Relaxed structures from a DFT study of MoF6 adsorbed on Si-terminated tetragonal MoSi2(112)

They can include metastable forms and reference structures, such as a clean host or a free molecule. Learned potentials proposed many of the starting structures, and made any amorphous part.

A slab (F6Mo25Si60, net moment 1.7 μB), relaxed in rev-vdW-DF2 with the first 48 atoms held:
91
Lattice="12.8556 0 0 -3.222 9.6417 0 0 0 25" pbc="T T F"
Si 3.178 3.18 6
Si 9.606 3.18 6
Si -0.039 6.394 6
Si 6.389 6.394 6
Si 3.172 9.608 6
Si 9.6 9.608 6
Si 5.609 2.397 6.673
Si 12.036 2.397 6.673
Si 2.392 5.611 6.673
Si 8.82 5.611 6.673
Si -0.825 8.825 6.673
Si 5.603 8.825 6.673
Mo 1.581 1.583 7.321
Mo 8.009 1.583 7.321
Mo 4.793 4.797 7.321
Mo 11.22 4.797 7.321
Mo 1.576 8.011 7.321
Mo 8.004 8.011 7.321
Si 3.982 0.769 7.968
Si 10.41 0.769 7.968
Si 0.765 3.983 7.968
Si 7.193 3.983 7.968
Si 3.977 7.197 7.968
Si 10.404 7.197 7.968
Si 3.196 3.199 8.641
Si 9.624 3.199 8.641
Si -0.02 6.413 8.641
Si 6.407 6.413 8.641
Si 3.191 9.627 8.641
Si 9.619 9.627 8.641
Mo 5.597 2.385 9.289
Mo 12.024 2.385 9.289
Mo 2.38 5.599 9.289
Mo 8.808 5.599 9.289
Mo -0.836 8.813 9.289
Mo 5.591 8.813 9.289
Si 1.57 1.571 9.937
Si 7.997 1.571 9.937
Si 4.781 4.785 9.937
Si 11.209 4.785 9.937
Si 1.564 7.999 9.937
Si 7.992 7.999 9.937
Si 4 0.787 10.609
Si 10.428 0.787 10.609
Si 0.784 4.001 10.609
Si 7.212 4.001 10.609
Si 3.995 7.215 10.609
Si 10.423 7.215 10.609
Mo 3.2 3.188 11.254
Mo 9.616 3.189 11.268
Mo -0.031 6.412 11.257
Mo 6.404 6.403 11.26
Mo 3.183 9.618 11.263
Mo 9.612 9.618 11.267
Si 5.606 2.403 11.841
Si 12.036 2.402 11.837
Si 2.402 5.616 11.843
Si 8.814 5.621 11.843
Si -0.828 8.834 11.84
Si 5.603 8.83 11.848
Si 1.587 1.577 12.748
Si 8.016 1.568 12.73
Si 4.795 4.792 12.745
Si 11.237 4.776 12.733
Si 1.59 7.995 12.725
Si 8.013 7.999 12.735
Mo 0.802 4.009 13.11
Mo 4.02 0.802 13.17
Mo 10.452 0.807 13.176
Mo 7.232 4.016 13.168
Mo -2.408 7.234 13.172
Mo 4.004 7.218 13.169
Si 3.188 3.166 13.848
Si 9.653 3.129 13.87
Si 0.003 6.33 13.854
Si 6.418 6.356 13.864
Si 3.207 9.565 13.869
Si 9.627 9.591 13.86
Si 5.782 2.317 14.303
Si 9.06 5.487 14.303
Si -0.615 8.717 14.3
Si 5.785 8.737 14.306
Si -0.561 2.332 14.404
Si 2.501 5.529 14.421
F -0.514 2.489 16.083
F 2.267 5.38 16.101
F 2.128 2.721 16.717
F -0.406 5.165 16.732
Mo 0.881 3.96 17.36
F -0.051 2.993 18.648
F 1.804 4.916 18.657

A slab (F6Mo25Si60, net moment 1.7 μB), relaxed in rev-vdW-DF2 with the first 48 atoms held:
91
Lattice="12.8556 0 0 -3.222 9.6417 0 0 0 25" pbc="T T F"
Si 3.178 3.18 6
Si 9.606 3.18 6
Si -0.039 6.394 6
Si 6.389 6.394 6
Si 3.172 9.608 6
Si 9.6 9.608 6
Si 5.609 2.397 6.673
Si 12.036 2.397 6.673
Si 2.392 5.611 6.673
Si 8.82 5.611 6.673
Si -0.825 8.825 6.673
Si 5.603 8.825 6.673
Mo 1.581 1.583 7.321
Mo 8.009 1.583 7.321
Mo 4.793 4.797 7.321
Mo 11.22 4.797 7.321
Mo 1.576 8.011 7.321
Mo 8.004 8.011 7.321
Si 3.982 0.769 7.968
Si 10.41 0.769 7.968
Si 0.765 3.983 7.968
Si 7.193 3.983 7.968
Si 3.977 7.197 7.968
Si 10.404 7.197 7.968
Si 3.196 3.199 8.641
Si 9.624 3.199 8.641
Si -0.02 6.413 8.641
Si 6.407 6.413 8.641
Si 3.191 9.627 8.641
Si 9.619 9.627 8.641
Mo 5.597 2.385 9.289
Mo 12.024 2.385 9.289
Mo 2.38 5.599 9.289
Mo 8.808 5.599 9.289
Mo -0.836 8.813 9.289
Mo 5.591 8.813 9.289
Si 1.57 1.571 9.937
Si 7.997 1.571 9.937
Si 4.781 4.785 9.937
Si 11.209 4.785 9.937
Si 1.564 7.999 9.937
Si 7.992 7.999 9.937
Si 4 0.787 10.609
Si 10.428 0.787 10.609
Si 0.784 4.001 10.609
Si 7.212 4.001 10.609
Si 3.995 7.215 10.609
Si 10.423 7.215 10.609
Mo 3.193 3.187 11.258
Mo 9.617 3.192 11.253
Mo -0.025 6.405 11.255
Mo 6.403 6.404 11.269
Mo 3.184 9.617 11.262
Mo 9.609 9.623 11.268
Si 5.598 2.409 11.845
Si 12.045 2.398 11.831
Si 2.396 5.616 11.841
Si 8.819 5.621 11.838
Si -0.82 8.832 11.841
Si 5.599 8.829 11.841
Si 8.012 1.559 12.713
Si 4.796 4.784 12.744
Si 11.229 4.79 12.746
Si 1.577 7.999 12.729
Si 8.027 7.995 12.745
Si 1.579 1.581 12.76
Mo 0.792 4.011 13.149
Mo 4.019 0.803 13.174
Mo 10.445 0.807 13.163
Mo 7.24 4.017 13.167
Mo -2.414 7.223 13.157
Mo 4.017 7.23 13.172
Si 9.615 3.135 13.816
Si 3.204 3.156 13.863
Si 6.444 6.346 13.871
Si -0.014 6.367 13.866
Si 3.204 9.56 13.867
Si 9.615 9.615 13.873
Si 5.854 2.284 14.304
Si 2.509 5.556 14.304
Si 5.843 8.715 14.299
Si -0.719 8.78 14.3
Si -0.752 2.43 14.405
Si 9.082 5.482 14.409
F 11.898 2.575 16.082
F 9.17 5.347 16.099
F -1.046 5.224 16.652
F 9.313 2.76 16.891
Mo 10.594 4.019 17.407
F 11.607 3.127 18.684
F 9.721 5.031 18.698

A slab (F6Mo25Si60, net moment 1.7 μB), relaxed in rev-vdW-DF2 with the first 48 atoms held:
91
Lattice="12.8556 0 0 -3.222 9.6417 0 0 0 25" pbc="T T F"
Si 3.178 3.18 6
Si 9.606 3.18 6
Si -0.039 6.394 6
Si 6.389 6.394 6
Si 3.172 9.608 6
Si 9.6 9.608 6
Si 5.609 2.397 6.673
Si 12.036 2.397 6.673
Si 2.392 5.611 6.673
Si 8.82 5.611 6.673
Si -0.825 8.825 6.673
Si 5.603 8.825 6.673
Mo 1.581 1.583 7.321
Mo 8.009 1.583 7.321
Mo 4.793 4.797 7.321
Mo 11.22 4.797 7.321
Mo 1.576 8.011 7.321
Mo 8.004 8.011 7.321
Si 3.982 0.769 7.968
Si 10.41 0.769 7.968
Si 0.765 3.983 7.968
Si 7.193 3.983 7.968
Si 3.977 7.197 7.968
Si 10.404 7.197 7.968
Si 3.196 3.199 8.641
Si 9.624 3.199 8.641
Si -0.02 6.413 8.641
Si 6.407 6.413 8.641
Si 3.191 9.627 8.641
Si 9.619 9.627 8.641
Mo 5.597 2.385 9.289
Mo 12.024 2.385 9.289
Mo 2.38 5.599 9.289
Mo 8.808 5.599 9.289
Mo -0.836 8.813 9.289
Mo 5.591 8.813 9.289
Si 1.57 1.571 9.937
Si 7.997 1.571 9.937
Si 4.781 4.785 9.937
Si 11.209 4.785 9.937
Si 1.564 7.999 9.937
Si 7.992 7.999 9.937
Si 4 0.787 10.609
Si 10.428 0.787 10.609
Si 0.784 4.001 10.609
Si 7.212 4.001 10.609
Si 3.995 7.215 10.609
Si 10.423 7.215 10.609
Mo 3.189 3.191 11.253
Mo 9.62 3.187 11.258
Mo -0.025 6.404 11.268
Mo 6.403 6.405 11.254
Mo 3.182 9.623 11.268
Mo 9.611 9.617 11.262
Si 5.616 2.399 11.832
Si 12.026 2.409 11.845
Si 2.391 5.62 11.838
Si 8.825 5.616 11.841
Si -0.828 8.829 11.841
Si 5.607 8.832 11.841
Si 1.584 1.558 12.713
Si 4.801 4.788 12.746
Si 11.223 4.785 12.744
Si 1.598 7.994 12.746
Si 8.005 7.998 12.729
Si 8.007 1.58 12.759
Mo 7.221 4.011 13.148
Mo 4.018 0.808 13.163
Mo 10.446 0.801 13.174
Mo 0.811 4.016 13.167
Mo -2.411 7.231 13.171
Mo 4.014 7.221 13.157
Si 3.187 3.135 13.816
Si 9.631 3.155 13.863
Si 0.015 6.344 13.871
Si 6.414 6.366 13.865
Si 3.187 9.612 13.872
Si 9.632 9.56 13.866
Si -0.577 2.284 14.304
Si 8.934 5.56 14.305
Si -0.586 8.716 14.298
Si 5.708 8.777 14.301
Si 5.686 2.422 14.405
Si 2.656 5.478 14.409
F 5.475 2.57 16.08
F 2.742 5.344 16.1
F 5.389 5.227 16.615
F 2.899 2.765 16.918
Mo 4.183 4.032 17.403
F 5.219 3.162 18.678
F 3.33 5.06 18.693
